Relaxed structures: Pnma PdGe(101) on Fddd TiSi2(010)

4 cells of PdGe(101) on 6 of TiSi2(010), with [10-1] along [001]; the film is strained by +1.8% and −0.4% in the plane and −0.6% along its normal. The learned potential PET-MAD placed the film on the substrate, for up to three pairs of terminations. DFT then relaxed up to 6 Å on each side of the interface, with the rest of the substrate held and the rest of the film rigid, and the same atoms of each slab alone.

The interface (48 Ge, 48 Pd, 72 Si and 36 Ti atoms), relaxed in r2SCAN+rVV10:
204
Lattice="0 8.5082 0 -14.3317 0 0 0 0 38.4" pbc="T T F"
Si -10.759 2.115 7.373
Si -5.982 2.115 7.373
Si -1.204 2.115 7.373
Si -13.148 6.37 7.373
Si -8.37 6.37 7.373
Si -3.593 6.37 7.373
Ti -11.938 4.252 7.907
Ti -7.161 4.252 7.907
Ti -2.383 4.252 7.907
Ti -14.326 8.506 7.907
Ti -9.549 8.506 7.907
Ti -4.772 8.506 7.907
Si -13.137 2.13 8.649
Si -8.36 2.13 8.649
Si -3.583 2.13 8.649
Si -10.749 6.384 8.649
Si -5.972 6.384 8.649
Si -1.194 6.384 8.649
Si -11.941 0.001 9.052
Si -7.164 0.001 9.052
Si -2.387 0.001 9.052
Si -14.33 4.255 9.052
Si -9.553 4.255 9.052
Si -4.775 4.255 9.052
Ti -10.751 2.128 9.98
Ti -5.974 2.128 9.98
Ti -1.197 2.128 9.98
Ti -13.14 6.383 9.98
Ti -8.362 6.383 9.98
Ti -3.585 6.383 9.98
Si -9.555 0.001 10.663
Si -4.778 0.001 10.663
Si -0.001 0.001 10.663
Si -11.944 4.255 10.663
Si -7.167 4.255 10.663
Si -2.389 4.255 10.663
Si -13.141 2.126 11.22
Si -8.364 2.126 11.22
Si -3.586 2.126 11.22
Si -10.752 6.38 11.22
Si -5.975 6.38 11.22
Si -1.198 6.38 11.22
Ti -11.943 0.001 11.954
Ti -7.166 0.001 11.954
Ti -2.388 0.001 11.954
Ti -9.554 4.255 11.954
Ti -4.777 4.255 11.954
Ti 0 4.255 11.954
Si -10.749 2.127 12.678
Si -5.972 2.127 12.678
Si -1.194 2.127 12.678
Si -13.137 6.381 12.678
Si -8.36 6.381 12.678
Si -3.583 6.381 12.678
Si -9.555 0 13.299
Si -4.777 0 13.299
Si 0 0 13.299
Si -11.943 4.254 13.299
Si -7.166 4.254 13.299
Si -2.389 4.254 13.299
Ti -13.125 2.118 14.036
Ti -8.358 2.129 14.006
Ti -1.195 6.382 14.042
Ti -3.575 2.125 14.072
Ti -10.752 6.38 14.077
Ti -5.977 6.381 14.066
Si -14.319 4.247 14.635
Si -7.17 0.02 14.698
Si -2.372 0 14.731
Si -9.552 4.25 14.742
Si -4.774 4.259 14.705
Si -11.941 8.501 14.766
Si -1.176 2.11 15.349
Si -3.57 6.392 15.334
Si -10.751 2.116 15.357
Si -5.964 2.147 15.354
Si -13.136 6.383 15.379
Si -8.368 6.394 15.375
Ti -2.388 4.246 16.046
Ti -4.747 0.019 16.092
Ti -11.938 4.256 16.071
Ti -7.157 4.275 16.112
Ti -14.319 8.499 16.133
Ti -9.545 0.019 16.152
Si -8.41 2.243 16.681
Si -13.063 2.037 16.787
Si -3.556 2.127 16.937
Si -10.777 6.395 16.935
Si -5.924 6.374 16.895
Si -1.204 6.391 16.869
Si -0.076 4.281 17.047
Si -7.038 8.458 17.16
Si -4.699 4.222 17.262
Si -9.61 4.293 17.35
Si -2.355 0.037 17.354
Si -11.959 8.476 17.499
Ti -1.08 2.131 18.092
Ti -6.061 2.2 18.126
Ti -3.526 6.376 18.072
Ti -8.363 6.502 18.121
Ti -10.748 2.081 18.161
Ti -13.156 6.228 18.166
Si -12.854 3.543 18.615
Si -4.59 0.175 18.699
Si -8.444 0.976 18.685
Si -2.473 4.149 18.737
Si -6.579 4.774 18.769
Si -0.059 8.401 18.796
Pd -8.553 3.578 19.41
Ge -1.192 6.302 19.583
Ge -10.876 6.48 19.574
Pd -4.564 4.231 19.983
Pd -12.409 8.397 20.048
Pd -2.437 8.473 19.984
Pd -0.388 4.024 20.113
Pd -6.576 8.489 20.138
Pd -11.222 4.158 20.213
Ge -4.536 6.762 20.411
Pd -9.515 8.374 20.414
Ge -7.873 6.354 20.571
Ge -4.267 1.75 20.686
Ge -0.434 1.554 20.753
Ge -11.187 1.771 20.991
Ge -7.811 1.901 21.18
Ge -2.427 3.794 21.742
Ge -13.05 3.85 21.943
Ge -9.435 3.912 21.915
Ge -6.032 3.854 21.943
Ge -13.099 7.271 22.307
Ge -2.319 7.353 22.376
Ge -5.929 7.383 22.547
Pd -13.121 1.268 22.645
Pd -2.324 1.317 22.584
Pd -0.629 5.547 22.623
Pd -5.861 1.34 22.733
Pd -4.082 5.542 22.699
Ge -9.599 7.317 22.686
Pd -11.328 5.51 22.782
Pd -7.683 5.537 22.81
Pd -9.582 1.318 22.879
Pd -0.552 7.988 24.246
Pd -2.327 3.767 24.292
Pd -11.42 8.028 24.304
Pd -7.737 8.035 24.327
Pd -4.098 8.024 24.289
Ge -0.587 1.941 24.448
Pd -13.195 3.783 24.386
Pd -9.515 3.776 24.405
Pd -5.858 3.787 24.392
Ge -11.389 2.012 24.53
Ge -4.079 1.98 24.473
Ge -7.696 2.001 24.551
Ge -11.322 5.528 25.189
Ge -7.739 5.528 25.189
Ge -4.156 5.528 25.189
Ge -0.573 5.528 25.189
Ge -13.113 7.685 26.088
Ge -9.53 7.685 26.088
Ge -5.947 7.685 26.088
Ge -2.364 7.685 26.088
Ge -13.114 2.706 26.78
Ge -9.532 2.706 26.78
Ge -5.949 2.706 26.78
Ge -2.366 2.706 26.78
Pd -11.321 0.9 26.906
Pd -7.738 0.9 26.906
Pd -4.155 0.9 26.906
Pd -0.572 0.9 26.906
Pd -13.114 5.195 26.947
Pd -9.531 5.195 26.947
Pd -5.948 5.195 26.947
Pd -2.365 5.195 26.947
Pd -11.324 3.384 28.501
Pd -7.741 3.384 28.501
Pd -4.158 3.384 28.501
Pd -0.575 3.384 28.501
Pd -13.108 7.649 28.531
Pd -9.525 7.649 28.531
Pd -5.942 7.649 28.531
Pd -2.359 7.649 28.531
Ge -11.317 5.911 28.754
Ge -7.734 5.911 28.754
Ge -4.151 5.911 28.754
Ge -0.568 5.911 28.754
Ge -11.322 0.957 29.4
Ge -7.739 0.957 29.4
Ge -4.156 0.957 29.4
Ge -0.573 0.957 29.4
Ge -13.115 3.099 30.456
Ge -9.532 3.099 30.456
Ge -5.949 3.099 30.456
Ge -2.366 3.099 30.456
Pd -13.113 0.627 30.984
Pd -9.53 0.627 30.984
Pd -5.948 0.627 30.984
Pd -2.365 0.627 30.984
Pd -11.328 4.894 30.964
Pd -7.745 4.894 30.964
Pd -4.162 4.894 30.964
Pd -0.579 4.894 30.964
Ge -13.116 6.655 31.106
Ge -9.533 6.655 31.106
Ge -5.95 6.655 31.106
Ge -2.367 6.655 31.106

The strained slab of Pnma PdGe(101) alone (48 Ge and 48 Pd atoms), relaxed in r2SCAN+rVV10:
96
Lattice="0 8.5082 0 -14.3317 0 0 0 0 25.6" pbc="T T F"
Ge -11.288 6.527 7.422
Ge -7.705 6.538 7.434
Ge -4.121 6.527 7.422
Ge -0.539 6.537 7.434
Pd -11.288 4.056 7.492
Pd -7.705 4.062 7.492
Pd -4.122 4.055 7.492
Pd -0.54 4.062 7.492
Pd -13.071 8.271 7.484
Pd -9.505 8.271 7.483
Pd -5.905 8.271 7.483
Pd -2.338 8.271 7.483
Ge -11.288 1.577 8.029
Ge -7.705 1.575 8.007
Ge -4.122 1.577 8.029
Ge -0.539 1.575 8.007
Ge -13.08 3.691 9.077
Ge -9.496 3.69 9.077
Ge -5.914 3.691 9.077
Ge -2.33 3.691 9.078
Ge -13.079 7.266 9.739
Ge -9.497 7.266 9.739
Ge -5.913 7.266 9.739
Ge -2.331 7.266 9.739
Pd -13.096 1.26 9.968
Pd -9.481 1.26 9.968
Pd -5.93 1.26 9.968
Pd -2.315 1.26 9.968
Pd -11.288 5.521 9.959
Pd -7.705 5.522 9.96
Pd -4.122 5.521 9.959
Pd -0.539 5.522 9.96
Pd -11.289 7.995 11.539
Pd -7.706 7.993 11.542
Pd -4.123 7.995 11.539
Pd -0.54 7.993 11.542
Pd -13.073 3.779 11.578
Pd -9.503 3.779 11.578
Pd -5.907 3.779 11.578
Pd -2.337 3.778 11.578
Ge -11.288 1.971 11.693
Ge -7.706 1.978 11.708
Ge -4.123 1.971 11.694
Ge -0.54 1.978 11.708
Ge -11.289 5.507 12.4
Ge -7.706 5.507 12.4
Ge -4.123 5.507 12.4
Ge -0.54 5.507 12.4
Ge -13.08 7.664 13.298
Ge -9.497 7.664 13.298
Ge -5.914 7.664 13.298
Ge -2.331 7.664 13.298
Ge -13.082 2.685 13.991
Ge -9.499 2.685 13.991
Ge -5.916 2.685 13.991
Ge -2.333 2.685 13.991
Pd -11.288 0.879 14.116
Pd -7.705 0.879 14.116
Pd -4.122 0.879 14.116
Pd -0.539 0.879 14.116
Pd -13.081 5.174 14.158
Pd -9.498 5.174 14.158
Pd -5.915 5.174 14.158
Pd -2.332 5.174 14.158
Pd -11.291 3.363 15.711
Pd -7.708 3.363 15.711
Pd -4.125 3.363 15.711
Pd -0.542 3.363 15.711
Pd -13.075 7.627 15.741
Pd -9.492 7.627 15.741
Pd -5.909 7.627 15.741
Pd -2.326 7.627 15.741
Ge -11.284 5.89 15.964
Ge -7.701 5.89 15.964
Ge -4.118 5.89 15.964
Ge -0.535 5.89 15.964
Ge -11.289 0.936 16.61
Ge -7.706 0.936 16.61
Ge -4.123 0.936 16.61
Ge -0.54 0.936 16.61
Ge -13.082 3.078 17.666
Ge -9.499 3.078 17.666
Ge -5.916 3.078 17.666
Ge -2.333 3.078 17.666
Pd -13.081 0.606 18.195
Pd -9.498 0.606 18.195
Pd -5.915 0.606 18.195
Pd -2.332 0.606 18.195
Pd -11.295 4.873 18.174
Pd -7.712 4.873 18.174
Pd -4.13 4.873 18.174
Pd -0.547 4.873 18.174
Ge -13.083 6.634 18.317
Ge -9.5 6.634 18.317
Ge -5.917 6.634 18.317
Ge -2.334 6.634 18.317

The interface (48 Ge, 48 Pd, 72 Si and 36 Ti atoms), relaxed in r2SCAN+rVV10:
204
Lattice="0 8.5082 0 -14.3317 0 0 0 0 38.4" pbc="T T F"
Si -10.759 2.115 7.173
Si -5.982 2.115 7.173
Si -1.204 2.115 7.173
Si -13.148 6.37 7.173
Si -8.37 6.37 7.173
Si -3.593 6.37 7.173
Ti -11.938 4.252 7.707
Ti -7.161 4.252 7.707
Ti -2.383 4.252 7.707
Ti -14.326 8.506 7.707
Ti -9.549 8.506 7.707
Ti -4.772 8.506 7.707
Si -13.137 2.13 8.449
Si -8.36 2.13 8.449
Si -3.583 2.13 8.449
Si -10.749 6.384 8.449
Si -5.972 6.384 8.449
Si -1.194 6.384 8.449
Si -11.941 0.001 8.853
Si -7.164 0.001 8.853
Si -2.387 0.001 8.853
Si -14.33 4.255 8.853
Si -9.553 4.255 8.853
Si -4.775 4.255 8.853
Ti -10.751 2.128 9.781
Ti -5.974 2.128 9.781
Ti -1.197 2.128 9.781
Ti -13.14 6.383 9.781
Ti -8.362 6.383 9.781
Ti -3.585 6.383 9.781
Si -9.555 0.001 10.464
Si -4.778 0.001 10.464
Si -0.001 0.001 10.464
Si -11.944 4.255 10.464
Si -7.167 4.255 10.464
Si -2.389 4.255 10.464
Si -13.141 2.126 11.021
Si -8.364 2.126 11.021
Si -3.586 2.126 11.021
Si -10.752 6.38 11.021
Si -5.975 6.38 11.021
Si -1.198 6.38 11.021
Ti -11.943 0.001 11.754
Ti -7.166 0.001 11.754
Ti -2.388 0.001 11.754
Ti -9.554 4.255 11.754
Ti -4.777 4.255 11.754
Ti 0 4.255 11.754
Si -10.749 2.127 12.478
Si -5.972 2.127 12.478
Si -1.194 2.127 12.478
Si -13.137 6.381 12.478
Si -8.36 6.381 12.478
Si -3.583 6.381 12.478
Si -9.555 0 13.1
Si -4.777 0 13.1
Si 0 0 13.1
Si -11.943 4.254 13.1
Si -7.166 4.254 13.1
Si -2.389 4.254 13.1
Ti -13.136 2.122 13.841
Ti -3.582 2.124 13.842
Ti -10.746 6.383 13.824
Ti -8.364 2.134 13.867
Ti -5.97 6.384 13.853
Ti -1.188 6.373 13.861
Si -7.155 0.011 14.523
Si -9.555 4.265 14.529
Si -4.771 4.253 14.515
Si -2.391 8.503 14.498
Si -11.938 0 14.567
Si -0.001 4.236 14.569
Si -10.761 2.136 15.138
Si -1.196 2.11 15.147
Si -13.125 6.372 15.119
Si -8.356 6.405 15.139
Si -3.584 6.372 15.145
Si -5.962 2.136 15.154
Ti -9.541 0.024 15.892
Ti -4.771 0.001 15.879
Ti -2.39 4.248 15.904
Ti -11.952 4.254 15.929
Ti -7.168 4.275 15.882
Ti -14.324 8.489 15.895
Si -8.352 2.156 16.65
Si -10.731 6.406 16.556
Si -5.966 6.398 16.63
Si -13.156 2.1 16.655
Si -3.574 2.123 16.656
Si -1.189 6.352 16.652
Si -4.79 4.277 17.132
Si -2.43 8.472 17.086
Si -7.131 0.043 17.162
Si -0.024 4.207 17.162
Si -9.536 4.303 17.169
Si -11.932 8.505 17.223
Ti -10.795 2.19 17.837
Ti -13.138 6.34 17.813
Ti -1.213 2.033 17.861
Ti -5.899 2.153 17.873
Ti -3.555 6.324 17.865
Ti -8.349 6.456 17.901
Si -9.518 0.147 18.467
Si -7.173 4.295 18.486
Si -11.786 4.387 18.546
Si -0.374 8.199 18.508
Si -2.369 4.176 18.555
Si -4.774 8.497 18.559
Ge -3.538 2.108 19.559
Ge -11.375 6.647 19.61
Pd -6.902 0.02 19.659
Ge -13.634 1.677 19.657
Pd -4.907 4.25 19.652
Pd -9.501 4.506 19.676
Pd -2.549 8.258 19.681
Ge -9.545 1.984 20.119
Ge -7.064 2.518 20.226
Ge -13.77 4.916 20.181
Ge -6.782 6.057 20.206
Ge -2.881 5.805 20.423
Pd -9.324 7.417 20.445
Pd -11.823 3.074 20.524
Pd -1.2 3.224 20.484
Pd -13.654 7.439 20.521
Ge -4.736 8.008 21.388
Pd -3.091 1.337 22.039
Pd -11.896 5.559 22.046
Pd -13.619 1.339 22.14
Pd -4.872 5.599 22.063
Pd -1.098 5.572 22.134
Pd -8.233 5.494 22.2
Ge -1.188 8.116 22.173
Pd -10.144 1.256 22.335
Pd -6.27 1.277 22.264
Ge -11.868 8.015 22.306
Ge -8.153 8.109 22.465
Ge -8.233 3.004 22.759
Ge -4.704 3.166 22.752
Ge -1.158 3.021 22.923
Ge -11.868 3.116 23.014
Ge -10.094 5.194 23.815
Ge -2.986 5.252 23.786
Ge -13.659 5.199 23.851
Ge -6.481 5.206 23.889
Ge -2.972 0.244 24.395
Ge -13.7 0.2 24.496
Ge -6.442 0.207 24.541
Ge -10.091 0.194 24.601
Pd -13.708 2.687 24.724
Pd -6.486 2.725 24.717
Pd -2.943 2.727 24.664
Pd -11.883 6.89 24.697
Pd -8.285 6.92 24.736
Pd -4.681 6.93 24.712
Pd -1.189 6.96 24.676
Pd -10.05 2.72 24.75
Pd -11.875 0.897 26.293
Pd -8.292 0.897 26.293
Pd -4.709 0.897 26.293
Pd -1.126 0.897 26.293
Pd -13.666 5.183 26.329
Pd -10.084 5.183 26.329
Pd -6.5 5.183 26.329
Pd -2.918 5.183 26.329
Ge -11.874 3.393 26.478
Ge -8.291 3.393 26.478
Ge -4.708 3.393 26.478
Ge -1.125 3.393 26.478
Ge -11.878 6.923 27.169
Ge -8.295 6.923 27.169
Ge -4.712 6.923 27.169
Ge -1.129 6.923 27.169
Ge -13.667 0.579 28.073
Ge -10.085 0.579 28.073
Ge -6.502 0.579 28.073
Ge -2.919 0.579 28.073
Pd -11.876 2.282 28.834
Pd -8.293 2.282 28.834
Pd -4.71 2.282 28.834
Pd -1.127 2.282 28.834
Ge -13.669 4.127 28.78
Ge -10.086 4.127 28.78
Ge -6.503 4.127 28.78
Ge -2.92 4.127 28.78
Pd -13.67 6.639 28.923
Pd -10.088 6.639 28.923
Pd -6.505 6.639 28.923
Pd -2.922 6.639 28.923
Pd -11.878 4.782 30.361
Pd -8.295 4.782 30.361
Pd -4.712 4.782 30.361
Pd -1.129 4.782 30.361
Pd -13.663 0.628 30.508
Pd -10.08 0.628 30.508
Pd -6.497 0.628 30.508
Pd -2.914 0.628 30.508
Ge -11.872 7.306 30.745
Ge -8.289 7.306 30.745
Ge -4.706 7.306 30.745
Ge -1.123 7.306 30.745
Ge -11.88 2.392 31.302
Ge -8.297 2.392 31.302
Ge -4.714 2.392 31.302
Ge -1.131 2.392 31.302

The strained slab of Pnma PdGe(101) alone (48 Ge and 48 Pd atoms), relaxed in r2SCAN+rVV10:
96
Lattice="0 8.5082 0 -14.3317 0 0 0 0 25.6" pbc="T T F"
Ge -13.652 1.238 7.017
Ge -10.07 1.232 7.017
Ge -6.486 1.237 7.017
Ge -2.904 1.232 7.016
Ge -13.656 4.815 7.542
Ge -10.072 4.822 7.541
Ge -6.489 4.816 7.541
Ge -2.907 4.823 7.541
Pd -11.858 2.998 7.788
Pd -8.286 2.998 7.788
Pd -4.692 2.998 7.788
Pd -1.122 2.998 7.788
Pd -13.657 7.331 7.885
Pd -10.072 7.332 7.886
Pd -6.49 7.331 7.885
Pd -2.907 7.332 7.886
Pd -11.866 5.513 9.338
Pd -8.279 5.513 9.338
Pd -4.7 5.513 9.338
Pd -1.114 5.513 9.338
Pd -13.656 1.331 9.505
Pd -10.074 1.329 9.506
Pd -6.49 1.331 9.505
Pd -2.909 1.329 9.506
Ge -11.866 8.01 9.464
Ge -8.281 8.01 9.465
Ge -4.7 8.009 9.465
Ge -1.115 8.01 9.465
Ge -11.865 3.064 10.232
Ge -8.282 3.063 10.232
Ge -4.699 3.064 10.232
Ge -1.117 3.063 10.232
Ge -13.656 5.215 11.113
Ge -10.073 5.215 11.112
Ge -6.49 5.215 11.113
Ge -2.907 5.215 11.112
Ge -13.657 0.222 11.828
Ge -10.074 0.223 11.828
Ge -6.491 0.222 11.828
Ge -2.908 0.223 11.828
Pd -13.657 2.725 12.021
Pd -10.073 2.725 12.021
Pd -6.491 2.725 12.021
Pd -2.907 2.725 12.021
Pd -11.864 6.945 11.973
Pd -8.283 6.945 11.973
Pd -4.699 6.945 11.973
Pd -1.117 6.945 11.973
Pd -11.865 0.902 13.586
Pd -8.282 0.902 13.586
Pd -4.699 0.902 13.586
Pd -1.117 0.902 13.586
Pd -13.657 5.188 13.622
Pd -10.074 5.188 13.622
Pd -6.491 5.188 13.622
Pd -2.908 5.188 13.622
Ge -11.864 3.397 13.771
Ge -8.282 3.397 13.771
Ge -4.699 3.397 13.771
Ge -1.116 3.397 13.771
Ge -11.868 6.928 14.462
Ge -8.286 6.928 14.462
Ge -4.703 6.928 14.462
Ge -1.12 6.928 14.462
Ge -13.658 0.584 15.365
Ge -10.075 0.584 15.365
Ge -6.492 0.584 15.365
Ge -2.909 0.584 15.365
Pd -11.867 2.287 16.126
Pd -8.284 2.287 16.126
Pd -4.701 2.287 16.126
Pd -1.118 2.287 16.126
Ge -13.66 4.132 16.073
Ge -10.077 4.132 16.073
Ge -6.494 4.132 16.073
Ge -2.911 4.132 16.073
Pd -13.661 6.644 16.216
Pd -10.078 6.644 16.216
Pd -6.495 6.644 16.216
Pd -2.912 6.644 16.216
Pd -11.868 4.787 17.653
Pd -8.286 4.787 17.653
Pd -4.703 4.787 17.653
Pd -1.12 4.787 17.653
Pd -13.654 0.633 17.801
Pd -10.071 0.633 17.801
Pd -6.488 0.633 17.801
Pd -2.905 0.633 17.801
Ge -11.862 7.31 18.037
Ge -8.28 7.31 18.037
Ge -4.697 7.31 18.037
Ge -1.114 7.31 18.037
Ge -11.87 2.397 18.595
Ge -8.287 2.397 18.595
Ge -4.705 2.397 18.595
Ge -1.122 2.397 18.595
